Relaxed structures: Fd-3m Si(111) on R-3m YOF(01-12)

2 cells of Si(111) on 1 of YOF(01-12), with [10-1] along [2-1-10]; the film is strained by −0.1% and −1.4% in the plane and +0.5% along its normal. The learned potential PET-MAD placed the film on the substrate, for up to three pairs of terminations. DFT then relaxed up to 6 Å on each side of the interface, with the rest of the substrate held and the rest of the film rigid, and the same atoms of each slab alone.

The interface (F12H2O12Si32Y12), relaxed in r2SCAN+rVV10:
70
Lattice="3.786 0 0 0 6.6469 0 0 0 57.6" pbc="T T F"
F 1.893 1.251 7.036
O 0.002 4.604 7.177
Y 0.003 2.542 7.924
Y 1.894 5.513 7.939
F 0 0.275 8.654
O 1.895 3.366 8.764
O 1.894 5.735 10.193
F 0.003 2.275 10.277
Y 1.893 3.607 10.981
Y 0 6.623 11.055
F 1.894 1.315 11.75
O 0 4.492 11.827
O 0 0.181 13.324
F 1.893 3.334 13.383
Y 0 4.681 14.072
Y 1.893 1.065 14.174
F 0 2.412 14.862
O 1.893 5.566 14.921
O 1.893 1.259 16.421
F 0 4.412 16.48
Y 1.893 5.76 17.168
Y 0 2.143 17.27
F 1.893 3.491 17.958
O 0 6.644 18.017
O 0.003 2.357 19.512
F 1.895 5.463 19.573
Y 0.004 0.195 20.262
Y 1.896 3.203 20.366
O 1.898 1.078 21.049
F 0.005 4.566 21.113
F 0.007 0.272 22.74
O 1.896 3.211 22.655
F 1.9 5.584 22.772
Y 1.9 1.192 23.351
Y 0.017 4.357 23.375
O 0.01 2.248 24.461
Si 1.901 5.443 25.937
Si 0.008 2.185 26.153
Si 1.902 0.982 26.883
Si 0.009 4.415 26.914
Si 1.898 1.042 29.245
Si 0.01 4.367 29.259
Si 1.903 3.249 30.051
Si 0.006 6.574 30.053
Si 1.909 3.248 32.405
Si 0.016 6.572 32.405
Si 0.017 2.132 33.202
Si 1.91 5.456 33.202
Si 0.016 2.14 35.555
Si 1.909 5.464 35.555
Si 1.91 1.024 36.352
Si 0.017 4.348 36.352
Si 1.909 1.033 38.706
Si 0.016 4.356 38.706
Si 1.91 3.24 39.503
Si 0.017 6.563 39.503
Si 1.909 3.248 41.856
Si 0.016 6.572 41.856
Si 0.017 2.132 42.653
Si 1.91 5.456 42.653
Si 0.016 2.124 44.998
Si 1.909 5.447 44.998
Si 1.91 1.006 45.792
Si 0.017 4.33 45.792
Si 1.901 1.002 48.141
Si 0.008 4.325 48.141
Si 1.902 3.207 48.908
Si 0.009 6.531 48.908
H 1.901 3.201 50.401
H 0.008 6.525 50.401

The strained slab of Fd-3m Si(111) alone (H2Si32), relaxed in r2SCAN+rVV10:
34
Lattice="3.786 0 0 0 6.6469 0 0 0 38.4" pbc="T T F"
Si 3.329 1.657 7.15
Si 1.436 4.98 7.149
Si 1.436 0.54 7.772
Si 3.329 3.864 7.772
Si 1.442 0.512 10.146
Si 3.335 3.836 10.145
Si 1.442 2.718 10.931
Si 3.335 6.041 10.931
Si 1.444 2.723 13.293
Si 3.337 6.046 13.293
Si 3.338 1.607 14.09
Si 1.445 4.93 14.09
Si 3.337 1.615 16.444
Si 1.444 4.938 16.444
Si 1.445 0.499 17.241
Si 3.338 3.822 17.241
Si 1.444 0.507 19.594
Si 3.337 3.831 19.594
Si 1.445 2.714 20.391
Si 3.338 6.038 20.391
Si 1.444 2.723 22.745
Si 3.337 6.046 22.745
Si 3.338 1.607 23.542
Si 1.445 4.93 23.542
Si 3.337 1.598 25.887
Si 1.444 4.922 25.887
Si 1.445 0.481 26.681
Si 3.338 3.804 26.681
Si 1.436 0.476 29.029
Si 3.329 3.799 29.029
Si 1.437 2.682 29.796
Si 3.33 6.005 29.796
H 1.436 2.676 31.29
H 3.329 5.999 31.29
